Relaxed crystal structures

NaAg2PS4 (I-42m), relaxed in r2SCAN:
{"group": "I-42m", "cell": {"a": 6.138, "c": 9.539}, "sites": [["Na", "2a", 0, 0, 0], ["Ag", "4d", 0, 0.5, 0.25], ["P", "2b", 0, 0, 0.5], ["S", "8i", 0.1967, 0.1967, 0.3801]]}

Li2AuPS4 (I-4), relaxed in r2SCAN:
{"group": "I-4", "cell": {"a": 5.538, "c": 10.46}, "sites": [["Li", "2a", 0, 0, 0], ["Li", "2c", 0, 0.5, 0.25], ["Au", "2d", 0, 0.5, 0.75], ["P", "2b", 0, 0, 0.5], ["S", "8g", 0.2093, 0.2226, 0.3879]]}

Li2AuPSe4 (I-4), relaxed in r2SCAN:
{"group": "I-4", "cell": {"a": 5.868, "c": 10.96}, "sites": [["Li", "2a", 0, 0, 0], ["Li", "2c", 0, 0.5, 0.25], ["Au", "2d", 0, 0.5, 0.75], ["P", "2b", 0, 0, 0.5], ["Se", "8g", 0.2151, 0.2257, 0.3839]]}

Li2AuPS4 (C2), relaxed in r2SCAN:
{"group": "I2", "cell": {"a": 5.46, "b": 10.495, "c": 5.81, "beta": 90.57}, "sites": [["Li", "2a", 0, 0, 0], ["Li", "2b", 0.5, 0.2342, 0], ["Au", "2b", 0.5, 0.8392, 0], ["P", "2a", 0, 0.5124, 0], ["S", "4c", 0.2362, 0.3902, 0.1864], ["S", "4c", 0.7845, 0.62, 0.2037]]}

Li2AuPS4 (P1), relaxed in r2SCAN:
{"group": "P1", "cell": {"a": 5.604, "b": 5.501, "c": 6.532, "alpha": 66.75, "beta": 64.18, "gamma": 90.6}, "sites": [["Li", "1a", 0, 0, 0], ["Li", "1a", 0.775, 0.2856, 0.4965], ["Au", "1a", 0.3965, 0.8118, 0.475], ["P", "1a", 0.5154, 0.5487, -0.0127], ["S", "1a", 0.8467, 0.8618, 0.7487], ["S", "1a", 0.403, 0.4062, 0.782], ["S", "1a", 0.6566, 0.2476, 0.1907], ["S", "1a", 0.1928, 0.6403, 0.2268]]}

Ag3PS4 (Cm), relaxed in r2SCAN:
{"group": "Cm", "cell": {"a": 8.455, "b": 7.758, "c": 6.673, "beta": 128.34}, "sites": [["Ag", "2a", 0, 0, 0], ["Ag", "4b", 0.081, 0.2194, 0.4505], ["P", "2a", 0.5592, 0, 0.9604], ["S", "2a", 0.2617, 0, 0.8002], ["S", "2a", 0.6176, 0, 0.703], ["S", "4b", 0.1957, 0.2833, 0.1912]]}
